Relaxed structures from a DFT study of the aqueous cleavage of the Ge-O bond of Ge(OGeH3)(OH)2-OGeH3 (a cluster model of GeO2) by F⁻; 3 further explicit waters

They can include metastable forms and fragments. Learned potentials proposed many of the starting structures.

The reactants' complex (1 F, 3 Ge, 14 H and 7 O atoms, charge -1, singlet), relaxed in B3LYP-D4 in a continuum of water:
25
pbc="F F F"
O 0.693 -0.731 -2.208
Ge 0.894 0.444 -0.904
O -0.181 1.847 -1.062
O 2.53 1.09 -0.974
Ge 4.012 0.54 -0.059
O 0.618 -0.406 0.639
Ge 0.598 0.304 2.325
F -1.752 -1.45 -2.333
O -1.59 -2.097 0.214
O -3.311 -0.128 1.046
O -2.658 0.87 -1.511
H -0.268 -1.034 -2.292
H -1.121 1.548 -1.228
H 5.142 1.36 -0.692
H 3.792 0.876 1.424
H 4.17 -0.971 -0.29
H 1.632 -0.508 3.117
H 0.972 1.788 2.211
H -0.831 0.095 2.846
H -1.69 -1.934 -0.762
H -0.766 -1.612 0.436
H -2.713 -0.887 0.821
H -2.832 0.362 1.732
H -2.974 0.64 -0.609
H -2.368 -0.007 -1.886

The products' complex (1 F, 3 Ge, 14 H and 7 O atoms, charge -1, singlet), relaxed in B3LYP-D4 in a continuum of water:
25
pbc="F F F"
O -1.416 -0.925 0.891
Ge -1.565 0.87 0.615
O -1.667 1.486 -1.09
O 0.258 1.117 0.634
Ge 1.365 0.91 2.045
O 0.112 -2.186 -0.98
Ge 1.814 -2.466 -0.397
F -3.462 0.61 0.547
O 1.671 1.559 -1.671
O -0.272 -0.191 -2.857
O -1.835 1.973 2.024
H -2.303 -1.318 0.922
H -2.6 1.499 -1.357
H 2.778 1.052 1.457
H 1.076 2.019 3.075
H 1.144 -0.485 2.658
H 2.421 -3.384 -1.467
H 2.54 -1.114 -0.32
H 1.741 -3.145 0.981
H 1.171 0.968 -2.269
H 1.178 1.451 -0.82
H -0.829 0.401 -2.305
H -0.096 -0.955 -2.257
H -2.784 2.005 2.224
H -0.44 -1.75 -0.282

An intermediate (1 F, 3 Ge, 14 H and 7 O atoms, charge -1, singlet), relaxed in B3LYP-D4 in a continuum of water:
25
pbc="F F F"
O 0.035 -1.526 1.658
Ge 0.259 0.244 1.313
O -0.119 1.496 2.565
O -1.434 0.345 0.583
Ge -1.978 1.698 -0.485
O 1.066 0.748 -0.223
Ge 2.778 1.349 -0.377
F 1.989 0.079 2.127
O 0.385 -0.844 -2.325
O -0.269 -3.016 -0.683
O -2.857 -1.884 -0.116
H 0.816 -1.844 2.138
H 0.658 1.621 3.132
H -1.247 2.99 -0.081
H -3.495 1.811 -0.244
H -1.685 1.326 -1.95
H 3.02 2.437 0.68
H 3.747 0.165 -0.24
H 2.804 1.929 -1.802
H 0.606 -0.229 -1.58
H -0.432 -0.483 -2.701
H -0.111 -2.564 0.176
H -0.038 -2.322 -1.343
H -2.381 -1.072 0.188
H -2.118 -2.454 -0.412

An intermediate (1 F, 3 Ge, 14 H and 7 O atoms, charge -1, singlet), relaxed in B3LYP-D4 in a continuum of water:
25
pbc="F F F"
O -1.384 2.435 -0.781
Ge -1.219 0.807 -0.033
O -1.901 -0.606 -0.844
O -0.222 0.603 1.438
Ge -0.693 1.099 3.126
O 0.554 0.637 -1.042
Ge 2.203 1.105 -0.346
F -2.764 1.14 0.928
O 0.576 -2.157 1.33
O -0.294 -2.593 -1.161
O 0.759 -1.13 -2.924
H -0.643 2.579 -1.39
H -1.255 -1.398 -0.973
H 0.619 0.922 3.908
H -1.151 2.564 3.097
H -1.79 0.15 3.632
H 1.961 2.448 0.342
H 3.095 1.218 -1.59
H 2.655 -0.008 0.602
H 0.254 -2.38 0.409
H 0.361 -1.208 1.428
H 0.319 -1.833 -2.297
H -0.772 -3.403 -1.388
H 0.124 -0.982 -3.641
H 0.608 -0.009 -1.829

A reactant or product on its own (3 Ge, 8 H and 4 O atoms, singlet), relaxed in B3LYP-D4 in a continuum of water:
15
pbc="F F F"
O -1.786 -1.511 1.162
Ge -1.208 -0.188 0.117
O -2.558 0.768 -0.544
O -0.301 -1.041 -1.124
Ge 1.072 -0.433 -2.169
O -0.264 1.023 0.97
Ge 1.328 0.839 1.852
H -2.371 -1.189 1.867
H -3.174 0.222 -1.059
H 2.265 -0.164 -1.24
H 1.317 -1.597 -3.135
H 0.587 0.843 -2.875
H 1.743 -0.637 1.767
H 1.042 1.293 3.29
H 2.304 1.771 1.123

A reactant or product on its own (1 F, 2 Ge, 5 H and 3 O atoms, singlet), relaxed in B3LYP-D4 in a continuum of water:
11
pbc="F F F"
O -0.74 -1.401 1.589
Ge -0.196 0.232 1.202
O -1.691 1.166 1.206
F 0.801 0.808 2.54
O 0.841 0.411 -0.184
Ge 0.664 -0.211 -1.906
H -0.034 -2.063 1.501
H -1.56 2.087 0.922
H 2.001 0.182 -2.54
H 0.454 -1.729 -1.812
H -0.539 0.518 -2.518
